Relaxed structures: P-4m2 Si3Ge(110) [diamond structure (100)] on Pm-3m SrTiO3(100)

1 cell of Si3Ge(110) on 2 of SrTiO3(100), with [001] along [011]; the film is strained by +0.9% and +0.4% in the plane and −0.5% along its normal. The learned potential PET-MAD placed the film on the substrate, for up to three pairs of terminations. DFT then relaxed up to 6 Å on each side of the interface, with the rest of the substrate held and the rest of the film rigid, and the same atoms of each slab alone.

The interface (Ge9H4O30Si27Sr10Ti10), relaxed in r2SCAN+rVV10:
90
Lattice="3.902 3.902 0 -3.902 3.902 0 0 0 57.6" pbc="T T F"
O 1.948 1.948 6.655
O 1.948 5.85 6.655
Sr -3.898 3.904 6.864
Sr 0.004 3.904 6.864
O -0.001 1.949 8.601
Ti -1.95 1.952 8.556
Ti 1.952 1.952 8.556
O -1.952 3.9 8.6
O 1.95 3.9 8.6
O -0.001 5.851 8.601
O 1.95 1.949 10.567
Sr -3.9 3.903 10.609
Sr 0.002 3.903 10.609
O 1.95 5.851 10.567
Ti -1.951 1.951 12.502
O 0 1.951 12.502
Ti 1.951 1.951 12.502
O -1.951 3.902 12.502
O 1.951 3.902 12.502
O 0 5.853 12.502
Sr 0 0 14.453
O -1.951 1.951 14.453
O 1.951 1.951 14.453
Sr 0 3.902 14.453
Ti -1.951 1.951 16.404
O 0 1.951 16.404
Ti 1.951 1.951 16.404
O -1.951 3.902 16.404
O 1.951 3.902 16.404
O 0 5.853 16.404
Sr 0 0 18.355
O -1.951 1.951 18.355
O 1.951 1.951 18.355
Sr 0 3.902 18.355
O 0.001 1.966 20.21
O -1.957 3.912 20.303
O 1.959 3.911 20.302
Ti -1.968 5.827 20.288
Ti 1.968 5.827 20.294
O 0.001 5.853 20.405
Sr 0.001 3.841 22.231
Sr 0.001 7.789 22.237
O -1.752 1.983 22.258
O 1.752 1.984 22.256
O 0.002 5.83 23.885
O -1.987 3.945 24.126
O 1.987 3.946 24.13
Ti -1.83 5.731 24.134
Ti 1.832 5.731 24.15
O 0 2.057 24.539
Si 0.007 2.145 26.183
Ge -1.607 5.999 26.875
Si 1.698 5.997 26.914
Si -1.966 4.039 28.284
Si 2.008 4.061 28.285
Ge 0.021 4.022 29.646
Si 0.021 0.154 29.675
Si 0 2.076 31.032
Si 0.05 6.002 31.009
Si -1.927 2.09 32.397
Ge 1.977 2.089 32.378
Si -1.956 4.029 33.748
Si 2.005 4.052 33.747
Si 0.024 0.139 35.117
Ge 0.026 4.04 35.098
Si -0.005 2.078 36.468
Si 0.054 6.003 36.467
Si -1.927 2.09 37.838
Ge 1.977 2.089 37.818
Si -1.956 4.029 39.189
Si 2.005 4.052 39.187
Ge 0.026 4.04 40.538
Si 0.024 0.139 40.558
Si -0.005 2.078 41.909
Si 0.054 6.003 41.908
Si -1.927 2.09 43.278
Ge 1.977 2.089 43.259
Si -1.946 4.02 44.625
Si 1.997 4.064 44.633
Si 0.033 0.14 45.98
Ge 0.018 4.043 45.997
Si 0.024 2.059 47.353
Si 0.03 6.027 47.352
Si -1.925 2.035 48.661
Ge 1.977 2.197 48.716
H -1.897 3.205 49.571
H -1.892 4.924 49.688
Si 1.938 4.108 50.072
H 0.714 4.108 50.922
H 3.131 4.106 50.964

The strained slab of P-4m2 Si3Ge(110) [diamond structure (100)] alone (Ge9H4Si27), relaxed in r2SCAN+rVV10:
40
Lattice="3.902 3.902 0 -3.902 3.902 0 0 0 40.32" pbc="T T F"
Si -0.08 1.029 7.571
Ge 1.458 2.102 8.981
Si -1.421 2.091 9.087
Si -1.902 4.052 10.331
Si 1.949 4.056 10.339
Si 0.025 0.083 11.681
Ge 0.022 4.115 11.76
Si -0.001 2.065 13.043
Si 0.054 6.04 13.138
Ge 1.978 2.096 14.444
Si -1.925 2.098 14.463
Si -1.955 4.037 15.814
Si 2.007 4.06 15.813
Si 0.026 0.146 17.184
Ge 0.027 4.047 17.164
Si -0.004 2.086 18.535
Si 0.056 6.011 18.533
Si -1.925 2.098 19.904
Ge 1.978 2.096 19.884
Si -1.955 4.037 21.255
Si 2.007 4.06 21.254
Si 0.026 0.146 22.624
Ge 0.027 4.047 22.605
Si -0.004 2.086 23.975
Si 0.056 6.011 23.974
Si -1.925 2.098 25.344
Ge 1.978 2.096 25.325
Si -1.944 4.027 26.691
Si 1.999 4.072 26.699
Si 0.035 0.147 28.046
Ge 0.019 4.05 28.064
Si 0.025 2.067 29.419
Si 0.032 6.035 29.419
Si -1.924 2.042 30.727
Ge 1.978 2.205 30.782
H -1.896 3.213 31.637
H -1.891 4.931 31.755
Si 1.94 4.115 32.139
H 0.716 4.115 32.988
H 3.132 4.113 33.03

The interface (Ge9H4O30Si27Sr10Ti10), relaxed in r2SCAN+rVV10:
90
Lattice="3.902 3.902 0 -3.902 3.902 0 0 0 57.6" pbc="T T F"
O 0.046 1.98 6.614
O -1.913 3.937 6.608
O 1.989 3.937 6.608
O 0.046 5.881 6.614
Ti 1.89 1.905 6.702
Ti 1.89 5.806 6.702
Sr -0.035 3.886 8.442
Sr 3.867 3.886 8.442
O -1.932 1.957 8.543
O -1.932 5.859 8.543
Ti 1.908 1.948 10.511
O 0.022 1.952 10.493
O -1.923 3.902 10.494
O 1.979 3.902 10.494
Ti 1.908 5.85 10.511
O 0.022 5.854 10.493
Sr 0 0 12.432
O -1.951 1.951 12.432
O 1.951 1.951 12.432
Sr 0 3.902 12.432
Ti -1.951 1.951 14.383
O 0 1.951 14.383
Ti 1.951 1.951 14.383
O -1.951 3.902 14.383
O 1.951 3.902 14.383
O 0 5.853 14.383
Sr 0 0 16.334
O -1.951 1.951 16.334
O 1.951 1.951 16.334
Sr 0 3.902 16.334
Ti -1.951 1.951 18.285
O 0 1.951 18.285
Ti 1.951 1.951 18.285
O -1.951 3.902 18.285
O 1.951 3.902 18.285
O 0 5.853 18.285
Sr -0.004 3.893 20.207
O 1.947 5.843 20.232
Sr 0.001 7.795 20.208
O 1.957 1.988 20.259
Ti -1.956 5.825 22.11
O 0.03 1.935 22.219
O -1.949 3.938 22.18
O -0.032 5.845 22.242
O 1.945 3.871 22.308
Ti 1.944 5.827 22.284
O -1.932 2.098 24.064
Sr -0.019 3.839 24.063
Sr 0.001 7.757 24.073
O -1.969 5.813 24.41
Si -1.954 5.733 26.088
Ge 0.34 5.532 26.89
Si -0.233 1.628 26.969
Si -0.017 3.586 28.331
Si 0.068 7.496 28.335
Si -1.926 3.596 29.735
Ge 1.974 3.565 29.695
Si -1.949 5.522 31.087
Si 2.006 5.542 31.067
Ge 0.029 5.532 32.435
Si 0.028 1.632 32.455
Si -0.002 3.571 33.806
Si 0.058 7.496 33.804
Si -1.923 3.583 35.175
Ge 1.98 3.582 35.155
Si -1.953 5.522 36.526
Si 2.009 5.545 36.524
Si 0.028 1.632 37.895
Ge 0.029 5.532 37.876
Si -0.002 3.571 39.246
Si 0.058 7.496 39.245
Si -1.923 3.583 40.615
Ge 1.98 3.582 40.596
Si -1.953 5.522 41.966
Si 2.009 5.545 41.965
Si 0.028 1.632 43.335
Ge 0.029 5.532 43.316
Si 0.009 3.561 44.682
Si 0.05 7.508 44.69
Si -1.915 3.583 46.038
Ge 1.972 3.584 46.055
Si -1.924 5.503 47.41
Si 1.985 5.569 47.41
Si 0.029 1.577 48.718
Ge 0.029 5.641 48.773
H 0.057 2.747 49.629
H 0.062 4.465 49.746
Si -0.01 7.551 50.13
H -2.719 3.647 51.021
H 2.669 3.65 50.979
